Relaxed structures from a DFT study of CH3NHC adsorbed on Co(0001)

They can include metastable forms and reference structures, such as a clean host or a free molecule. Learned potentials proposed many of the starting structures, and made any amorphous part.

A slab (C2Co64H4N, net moment 102.6 μB), relaxed in rev-vdW-DF2 with the first 32 atoms held:
71
Lattice="9.913 0 0 -4.9565 8.5849 0 0 0 22.5" pbc="T T F"
Co 0 1.431 6
Co 2.478 1.431 6
Co 4.957 1.431 6
Co 7.435 1.431 6
Co -1.239 3.577 6
Co 1.239 3.577 6
Co 3.717 3.577 6
Co 6.196 3.577 6
Co -2.478 5.723 6
Co 0 5.723 6
Co 2.478 5.723 6
Co 4.957 5.723 6
Co -3.717 7.87 6
Co -1.239 7.87 6
Co 1.239 7.87 6
Co 3.717 7.87 6
Co 1.239 0.715 8.001
Co 3.717 0.715 8.001
Co 6.196 0.715 8.001
Co 8.674 0.715 8.001
Co 0 2.862 8.001
Co 2.478 2.862 8.001
Co 4.957 2.862 8.001
Co 7.435 2.862 8.001
Co -1.239 5.008 8.001
Co 1.239 5.008 8.001
Co 3.717 5.008 8.001
Co 6.196 5.008 8.001
Co -2.478 7.154 8.001
Co 0 7.154 8.001
Co 2.478 7.154 8.001
Co 4.957 7.154 8.001
Co 0.006 1.427 10.044
Co 2.486 1.434 10.025
Co 4.963 1.43 10.037
Co 7.44 1.435 10.027
Co -1.236 3.571 10.042
Co 1.246 3.57 10.045
Co 3.725 3.578 10.042
Co 6.199 3.577 10.043
Co -2.471 5.721 10.039
Co 0.007 5.719 10.039
Co 2.483 5.722 10.039
Co 4.962 5.721 10.045
Co -3.716 7.866 10.037
Co -1.233 7.867 10.037
Co 1.247 7.868 10.037
Co 3.729 7.869 10.041
Co 1.278 0.702 12.029
Co 3.714 0.714 11.975
Co 6.206 0.716 11.977
Co 8.646 0.706 12.034
Co 0.002 2.877 12.03
Co 2.5 2.867 11.977
Co 4.96 2.856 11.986
Co 7.421 2.868 11.978
Co -1.234 5.004 11.978
Co 1.242 5.004 11.978
Co 3.716 5.011 11.985
Co 6.204 5.01 11.986
Co 4.963 7.138 11.986
Co -2.475 7.158 11.978
Co 0.004 7.155 11.978
Co 2.485 7.159 11.977
C 0.024 1.317 13.246
N 0.014 1.474 14.577
H 2.062 1.705 14.938
H -0.886 1.622 15.034
C 1.182 1.257 15.422
H 1.376 0.181 15.563
H 1.016 1.732 16.397

A slab (C2Co64H4N, net moment 102.8 μB), relaxed in rev-vdW-DF2 with the first 32 atoms held:
71
Lattice="9.913 0 0 -4.9565 8.5849 0 0 0 22.5" pbc="T T F"
Co 0 1.431 6
Co 2.478 1.431 6
Co 4.957 1.431 6
Co 7.435 1.431 6
Co -1.239 3.577 6
Co 1.239 3.577 6
Co 3.717 3.577 6
Co 6.196 3.577 6
Co -2.478 5.723 6
Co 0 5.723 6
Co 2.478 5.723 6
Co 4.957 5.723 6
Co -3.717 7.87 6
Co -1.239 7.87 6
Co 1.239 7.87 6
Co 3.717 7.87 6
Co 1.239 0.715 8.001
Co 3.717 0.715 8.001
Co 6.196 0.715 8.001
Co 8.674 0.715 8.001
Co 0 2.862 8.001
Co 2.478 2.862 8.001
Co 4.957 2.862 8.001
Co 7.435 2.862 8.001
Co -1.239 5.008 8.001
Co 1.239 5.008 8.001
Co 3.717 5.008 8.001
Co 6.196 5.008 8.001
Co -2.478 7.154 8.001
Co 0 7.154 8.001
Co 2.478 7.154 8.001
Co 4.957 7.154 8.001
Co 0.005 1.424 10.033
Co 2.485 1.427 10.04
Co 4.964 1.426 10.038
Co 7.439 1.418 10.014
Co -1.233 3.574 10.044
Co 1.247 3.571 10.036
Co 3.724 3.574 10.039
Co 6.201 3.573 10.048
Co -2.474 5.717 10.045
Co 2.48 5.719 10.044
Co 4.955 5.72 10.019
Co -3.714 7.865 10.034
Co -1.234 7.867 10.036
Co 1.242 7.861 10.043
Co 3.722 7.863 10.043
Co 0 5.715 10.053
Co 1.242 0.714 11.976
Co 3.726 0.718 11.979
Co 6.206 0.721 11.975
Co 8.676 0.723 11.975
Co 7.463 2.842 12.03
Co 0.02 2.853 11.973
Co 2.488 2.861 11.98
Co 4.957 2.857 11.992
Co -1.244 5.005 12.044
Co 1.241 5.002 11.985
Co 3.731 5.007 11.977
Co 6.203 5.036 12.039
Co 4.967 7.146 11.977
Co -2.472 7.169 11.974
Co 0.001 7.153 11.983
Co 2.484 7.152 11.987
C 7.233 4.154 13.305
N 7.369 4.213 14.629
H -1.136 2.694 14.935
H 6.983 5.023 15.116
C 7.902 3.124 15.443
H 7.152 2.328 15.576
H -1.713 3.518 16.423

A slab (C2Co64H4N, net moment 102.6 μB), relaxed in rev-vdW-DF2 with the first 32 atoms held:
71
Lattice="9.913 0 0 -4.9565 8.5849 0 0 0 22.5" pbc="T T F"
Co 0 1.431 6
Co 2.478 1.431 6
Co 4.957 1.431 6
Co 7.435 1.431 6
Co -1.239 3.577 6
Co 1.239 3.577 6
Co 3.717 3.577 6
Co 6.196 3.577 6
Co -2.478 5.723 6
Co 0 5.723 6
Co 2.478 5.723 6
Co 4.957 5.723 6
Co -3.717 7.87 6
Co -1.239 7.87 6
Co 1.239 7.87 6
Co 3.717 7.87 6
Co 1.239 0.715 8.001
Co 3.717 0.715 8.001
Co 6.196 0.715 8.001
Co 8.674 0.715 8.001
Co 0 2.862 8.001
Co 2.478 2.862 8.001
Co 4.957 2.862 8.001
Co 7.435 2.862 8.001
Co -1.239 5.008 8.001
Co 1.239 5.008 8.001
Co 3.717 5.008 8.001
Co 6.196 5.008 8.001
Co -2.478 7.154 8.001
Co 0 7.154 8.001
Co 2.478 7.154 8.001
Co 4.957 7.154 8.001
Co 0.004 1.426 10.037
Co 2.484 1.425 10.037
Co 4.96 1.428 10.039
Co 7.438 1.424 10.042
Co -1.238 3.569 10.024
Co 1.244 3.573 10.037
Co 3.724 3.573 10.039
Co 6.206 3.575 10.045
Co -2.472 5.72 10.044
Co 0.004 5.723 10.037
Co 2.484 5.718 10.039
Co 4.963 5.724 10.042
Co -3.718 7.863 10.027
Co -1.232 7.86 10.041
Co 1.244 7.866 10.045
Co 3.719 7.866 10.043
Co 1.244 0.706 11.977
Co 3.717 0.708 11.977
Co 6.192 0.716 11.986
Co 8.681 0.715 11.986
Co 7.441 2.841 11.977
Co 0 2.865 11.974
Co 2.48 2.858 11.978
Co 4.962 2.861 11.978
Co -1.207 4.981 12.028
Co 1.238 5.003 11.978
Co 3.723 5.006 11.978
Co 6.184 4.999 12.03
Co 2.481 7.146 11.986
Co -2.484 7.183 12.034
Co 0.017 7.157 11.985
Co 4.945 7.163 11.978
C -2.365 5.76 13.245
N -2.505 5.691 14.577
H -1.647 3.817 14.928
H -3.084 6.397 15.033
C -1.727 4.796 15.424
H -0.708 5.186 15.585
H -2.234 4.679 16.39

A slab (C2Co64H4N, net moment 102.6 μB), relaxed in rev-vdW-DF2 with the first 32 atoms held:
71
Lattice="9.913 0 0 -4.9565 8.5849 0 0 0 22.5" pbc="T T F"
Co 0 1.431 6
Co 2.478 1.431 6
Co 4.957 1.431 6
Co 7.435 1.431 6
Co -1.239 3.577 6
Co 1.239 3.577 6
Co 3.717 3.577 6
Co 6.196 3.577 6
Co -2.478 5.723 6
Co 0 5.723 6
Co 2.478 5.723 6
Co 4.957 5.723 6
Co -3.717 7.87 6
Co -1.239 7.87 6
Co 1.239 7.87 6
Co 3.717 7.87 6
Co 1.239 0.715 8.001
Co 3.717 0.715 8.001
Co 6.196 0.715 8.001
Co 8.674 0.715 8.001
Co 0 2.862 8.001
Co 2.478 2.862 8.001
Co 4.957 2.862 8.001
Co 7.435 2.862 8.001
Co -1.239 5.008 8.001
Co 1.239 5.008 8.001
Co 3.717 5.008 8.001
Co 6.196 5.008 8.001
Co -2.478 7.154 8.001
Co 0 7.154 8.001
Co 2.478 7.154 8.001
Co 4.957 7.154 8.001
Co 0.002 1.429 10.043
Co 2.484 1.424 10.039
Co 4.964 1.43 10.045
Co 7.441 1.427 10.044
Co -1.231 3.567 10.036
Co 1.244 3.572 10.045
Co 3.719 3.572 10.043
Co 6.194 3.569 10.024
Co -2.473 5.717 10.037
Co 0.004 5.719 10.039
Co 2.482 5.715 10.042
Co 4.961 5.718 10.037
Co -3.713 7.865 10.037
Co -1.232 7.864 10.039
Co 1.249 7.864 10.041
Co 3.719 7.861 10.028
Co 1.236 0.71 11.978
Co 3.724 0.712 11.979
Co 6.187 0.698 12.029
Co 8.697 0.689 12.035
Co 0.015 2.867 11.985
Co 2.481 2.851 11.985
Co 4.945 2.87 11.977
Co 7.433 2.898 12.028
Co -1.24 5 11.977
Co 1.237 5.006 11.985
Co 3.725 5.006 11.985
Co 6.201 4.997 11.975
Co -2.477 7.149 11.978
Co 2.484 7.131 11.977
Co 0.005 7.15 11.977
Co 4.956 7.156 11.977
C 7.522 1.507 13.245
N 7.377 1.421 14.575
H 6.101 3.043 14.933
H 7.693 0.568 15.036
C 6.95 2.535 15.415
H 7.764 3.268 15.544
H 6.641 2.15 16.394

A slab (C2Co64H4N, net moment 102.5 μB), relaxed in rev-vdW-DF2 with the first 32 atoms held:
71
Lattice="9.913 0 0 -4.9565 8.5849 0 0 0 22.5" pbc="T T F"
Co 0 1.431 6
Co 2.478 1.431 6
Co 4.957 1.431 6
Co 7.435 1.431 6
Co -1.239 3.577 6
Co 1.239 3.577 6
Co 3.717 3.577 6
Co 6.196 3.577 6
Co -2.478 5.723 6
Co 0 5.723 6
Co 2.478 5.723 6
Co 4.957 5.723 6
Co -3.717 7.87 6
Co -1.239 7.87 6
Co 1.239 7.87 6
Co 3.717 7.87 6
Co 1.239 0.715 8.001
Co 3.717 0.715 8.001
Co 6.196 0.715 8.001
Co 8.674 0.715 8.001
Co 0 2.862 8.001
Co 2.478 2.862 8.001
Co 4.957 2.862 8.001
Co 7.435 2.862 8.001
Co -1.239 5.008 8.001
Co 1.239 5.008 8.001
Co 3.717 5.008 8.001
Co 6.196 5.008 8.001
Co -2.478 7.154 8.001
Co 0 7.154 8.001
Co 2.478 7.154 8.001
Co 4.957 7.154 8.001
Co 0.008 1.426 10.033
Co 2.488 1.421 10.017
Co 4.962 1.427 10.037
Co 7.441 1.428 10.039
Co -1.234 3.572 10.035
Co 1.247 3.575 10.045
Co 3.724 3.574 10.048
Co 6.203 3.576 10.037
Co -2.466 5.72 10.043
Co 2.484 5.719 10.043
Co 4.972 5.721 10.013
Co -3.71 7.866 10.041
Co -1.23 7.862 10.043
Co 1.246 7.869 10.035
Co 3.726 7.866 10.032
Co 0.012 5.717 10.053
Co 1.243 0.723 11.976
Co 3.715 0.721 11.976
Co 6.194 0.719 11.979
Co 8.677 0.713 11.976
Co 2.45 2.843 12.037
Co -0.014 2.853 11.974
Co 4.962 2.858 11.989
Co 7.43 2.861 11.978
Co -1.234 5.003 11.984
Co 1.25 4.998 12.044
Co 3.725 5.04 12.031
Co 6.191 5.007 11.975
Co 4.952 7.146 11.973
Co -2.477 7.153 11.986
Co 0.007 7.152 11.984
Co 2.479 7.17 11.972
C 2.703 4.178 13.299
N 2.589 4.248 14.625
H 3.31 6.187 14.917
H 2.082 3.501 15.102
C 3.287 5.227 15.452
H 4.325 4.912 15.647
H 2.753 5.346 16.404
